Relaxed surfaces of La2ZnO4 (Cmce)

Miller indices refer to the conventional cell with roughly a = 5.5 Å, b = 12.6 Å, c = 5.5 Å. A slab's termination, or an adsorbate's site, needn't be the most stable one. Unless it was free, the lattice is the bulk crystal's, which may come from another functional.

A (100) slab (16 La, 32 O and 8 Zn atoms), relaxed in r2SCAN+rVV10 with the first 24 atoms held:
56
Lattice="5.6398 0 0 0 12.5708 0 0 0 26.5935" pbc="T T F"
Zn 2.82 0 11.928
La 5.562 1.73 11.928
O 3.179 2.284 11.928
O 0.36 4.002 11.928
La 2.742 4.556 11.928
Zn 0 6.285 11.928
La 2.897 8.015 11.928
O 5.28 8.569 11.928
O 2.46 10.287 11.928
La 0.077 10.841 11.928
O 1.41 0.199 13.297
O 4.23 6.087 13.297
O 1.41 6.484 13.297
O 4.23 12.372 13.297
Zn 0 0 14.666
La 2.897 1.73 14.666
O 5.28 2.284 14.666
O 2.46 4.002 14.666
La 0.077 4.556 14.666
Zn 2.82 6.285 14.666
La 5.562 8.015 14.666
O 3.179 8.569 14.666
O 0.36 10.287 14.666
La 2.742 10.841 14.666
O 4.669 6.231 8.064
O 3.791 12.516 8.064
Zn 3.007 6.098 9.085
Zn 5.453 12.383 9.085
La 3.007 1.777 9.29
O 2.499 4.098 9.327
La 0.081 4.529 9.319
La 5.453 8.062 9.29
O 0.321 10.384 9.327
La 2.739 10.815 9.319
O 5.255 2.305 9.542
O 3.205 8.59 9.542
O 1.435 0.187 10.278
O 1.385 6.472 10.278
O 4.194 6.07 10.682
O 4.266 12.355 10.682
O 1.446 0.216 15.912
O 1.374 6.501 15.912
O 4.205 6.098 16.316
O 4.255 12.384 16.316
O 0.385 3.981 17.051
O 2.435 10.266 17.051
La 5.559 1.756 17.275
O 3.141 2.187 17.267
La 2.633 4.508 17.303
La 2.901 8.041 17.275
O 5.319 8.472 17.267
La 0.187 10.794 17.303
Zn 2.633 0.188 17.509
Zn 0.187 6.473 17.509
O 0.971 0.055 18.529
O 1.849 6.34 18.529

A (100) slab (16 La, 32 O and 8 Zn atoms), relaxed in r2SCAN+rVV10 with the first 28 atoms held:
56
Lattice="5.6398 0 0 0 12.5708 0 0 0 25.2243" pbc="T T F"
O 1.41 0.199 10.558
O 4.23 6.087 10.558
O 1.41 6.484 10.558
O 4.23 12.372 10.558
Zn 0 0 11.928
La 2.897 1.73 11.928
O 5.28 2.284 11.928
O 2.46 4.002 11.928
La 0.077 4.556 11.928
Zn 2.82 6.285 11.928
La 5.562 8.015 11.928
O 3.179 8.569 11.928
O 0.36 10.287 11.928
La 2.742 10.841 11.928
O 1.41 0.199 13.297
O 4.23 6.087 13.297
O 1.41 6.484 13.297
O 4.23 12.372 13.297
Zn 2.82 0 14.666
La 5.562 1.73 14.666
O 3.179 2.284 14.666
O 0.36 4.002 14.666
La 2.742 4.556 14.666
Zn 0 6.285 14.666
La 2.897 8.015 14.666
O 5.28 8.569 14.666
O 2.46 10.287 14.666
La 0.077 10.841 14.666
O 1.25 0.073 8.027
O 4.07 6.212 8.027
O 1.569 6.359 8.027
O 4.389 12.497 8.027
Zn 2.82 0 9.097
Zn 0 6.285 9.097
La 5.534 1.737 9.187
La 2.714 4.548 9.187
La 2.925 8.022 9.187
La 0.105 10.834 9.187
O 3.181 2.264 9.562
O 0.362 4.021 9.562
O 5.278 8.55 9.562
O 2.458 10.306 9.562
O 1.439 0.194 16.186
O 4.259 6.091 16.186
O 1.381 6.479 16.186
O 4.2 12.377 16.186
O 5.197 2.34 17.056
O 2.377 3.945 17.056
O 3.262 8.625 17.056
O 0.442 10.231 17.056
La 2.938 1.805 17.178
La 0.118 4.48 17.178
La 5.522 8.091 17.178
La 2.702 10.765 17.178
Zn 0 0 17.653
Zn 2.82 6.285 17.653

A (110) slab (24 La, 48 O and 12 Zn atoms), relaxed in r2SCAN+rVV10 with the first 34 atoms held:
84
Lattice="6.856 0 0 0 11.2796 0 0 0 30.7028" pbc="T T F"
La 4.176 5.562 12.15
La 4.176 11.202 12.15
Zn 5.762 2.82 12.841
Zn 5.762 8.46 12.841
La 0.492 0.077 13.532
La 0.492 5.717 13.532
O 1 2.46 13.753
O 1 8.1 13.753
O 5.033 1.41 14.017
O 5.033 7.05 14.017
O 5.397 4.23 14.175
O 5.397 9.87 14.175
O 2.575 5.28 14.439
O 2.575 10.92 14.439
La 3.083 2.897 14.66
La 3.083 8.537 14.66
Zn 4.669 0 15.351
Zn 4.669 5.64 15.351
La 6.254 2.742 16.042
La 6.254 8.382 16.042
O 6.762 0.36 16.263
O 6.762 5.999 16.263
O 3.94 1.41 16.527
O 3.94 7.05 16.527
O 4.304 4.23 16.686
O 4.304 9.87 16.686
O 1.481 3.179 16.95
O 1.481 8.819 16.95
La 1.989 5.562 17.171
La 1.989 11.202 17.171
Zn 3.575 2.82 17.862
Zn 3.575 8.46 17.862
La 5.161 0.077 18.553
La 5.161 5.717 18.553
Zn 1.42 2.695 8.133
O 3.129 2.051 8.514
O 0.055 1.603 8.766
La 2.485 6.111 8.816
La 2.591 10.941 8.803
O 0.435 7.079 9.035
O 1.041 4.266 9.082
O 3.233 8.364 9.083
O 0.646 9.877 9.149
O 4.567 5.127 9.613
La 5.028 2.768 9.672
La 5.472 8.57 9.686
O 4.639 10.954 9.76
Zn 6.545 5.571 10.029
Zn 6.638 0.065 10.067
O 2.088 0.327 11.126
La 1.486 2.734 11.133
La 1.585 8.453 11.125
O 2.147 6.096 11.264
O 6.216 1.436 11.47
O 6.081 7.027 11.481
O 6.506 4.24 11.587
O 6.481 9.898 11.673
O 3.659 3.073 11.917
O 3.605 8.861 12.156
O 5.732 2.419 18.547
O 5.678 8.207 18.786
O 2.856 1.381 19.03
O 2.831 7.039 19.116
O 3.256 4.253 19.222
O 3.121 9.844 19.233
O 0.334 5.184 19.439
La 0.896 2.826 19.578
La 0.995 8.545 19.569
O 0.393 10.952 19.577
Zn 2.699 11.214 20.636
Zn 2.792 5.709 20.674
O 4.698 0.325 20.942
La 3.865 2.709 21.016
La 4.309 8.511 21.031
O 4.77 6.153 21.09
O 1.835 1.403 21.554
O 6.104 2.916 21.62
O 1.44 7.013 21.621
O 2.046 4.201 21.668
La 6.746 0.338 21.9
La 6.852 5.169 21.887
O 2.426 9.676 21.937
O 6.208 9.229 22.189
Zn 1.061 8.585 22.57

A (131) slab (16 La, 32 O and 8 Zn atoms), relaxed in r2SCAN+rVV10 with the first 22 atoms held:
56
Lattice="7.8614 0 0 -2.1383 8.6162 0 0 0 27.2123" pbc="T T F"
La 5.668 5.33 11.884
O 1.85 2.543 12.037
La 1.848 5.256 11.963
Zn -0.115 2.687 12.173
Zn 3.815 2.687 12.173
O 5.781 2.832 12.309
La 5.783 0.119 12.384
La 1.963 0.045 12.462
O 1.535 7.122 13.295
O -0.058 1.199 13.47
O 3.558 4.525 13.552
O 3.873 1.489 13.742
O 5.981 6.779 13.66
O 0.143 4.182 13.918
La 1.852 2.643 14.75
La 5.894 2.569 14.829
O 3.758 8.471 14.903
Zn 0 0 15.039
Zn 3.931 0 15.039
O 1.965 0.145 15.175
La -0.171 6.048 15.25
La 3.871 5.974 15.328
O 3.624 7.431 8.269
O 4.089 1.956 8.441
O 1.627 0.655 8.505
La 1.613 8.269 8.931
O 1.719 5.315 9.182
O 5.786 5.332 9.158
La 5.653 7.914 9.154
Zn 3.662 5.713 9.277
La 2.065 2.702 9.46
Zn -0.158 5.483 9.451
La 5.718 2.793 9.649
O 7.171 1.034 10.524
O 3.81 3.974 10.546
O -0.395 7.047 10.747
O -0.122 4.055 10.765
O 3.907 0.783 10.963
O 3.866 6.726 11.15
O 5.673 4.578 16.062
O -0.092 1.904 16.249
O 1.799 7.248 16.447
O 2.072 4.257 16.465
O 4.506 1.653 16.688
O 5.728 7.329 16.667
La 3.82 8.511 17.563
Zn 1.836 5.821 17.761
La -0.388 8.602 17.752
Zn 5.877 5.591 17.936
O -0.041 5.989 18.03
La 3.885 3.39 18.058
O 3.753 5.972 18.054
La 0.064 3.035 18.281
O 2.189 2.032 18.707
O 7.588 0.731 18.771
O 5.915 3.873 18.943

A (111) slab (12 La, 24 O and 6 Zn atoms), relaxed in r2SCAN+rVV10 with the first 18 atoms held:
42
Lattice="6.856 0 0 -2.1875 7.551 0 0 0 26.5075" pbc="T T F"
O 2.575 6.676 11.187
Zn 0 0 11.629
O 6.127 1.835 11.57
Zn -1.094 3.775 11.629
O -1.459 5.716 11.689
O 2.093 0.875 12.072
O 1 4.113 12.55
La 3.083 5.043 12.937
La 4.176 1.152 13.04
O 5.033 3.504 13.445
O 4.304 7.385 13.564
La 0.492 2.187 13.969
La -0.602 5.846 14.072
O 1.481 6.776 14.459
O 2.575 2.464 14.937
O 3.94 5.174 15.32
Zn 4.669 3.339 15.379
Zn 3.575 7.114 15.379
Zn 1.339 0.444 7.948
O 0.398 2.203 7.883
Zn 0.3 4.231 7.935
O -0.677 6 7.908
O 3.022 0.933 9.041
O 1.925 4.755 8.954
La 5.284 1.669 9.315
La 4.117 5.346 9.396
O 0.16 0.08 9.603
O -0.754 3.901 9.647
La 0.496 6.371 10.206
La 1.641 2.569 10.301
O 3.662 3.424 10.913
O 5.27 1.47 15.426
O -0.084 4.031 15.747
O -1.18 7.516 15.968
La 3.028 0.742 16.701
La 1.982 4.429 16.816
La 6.292 1.737 17.546
O 4.478 3.324 17.518
La -1.586 5.582 17.495
O 3.352 7.062 17.537
O 1.555 2.339 17.804
O 0.549 6.062 17.763
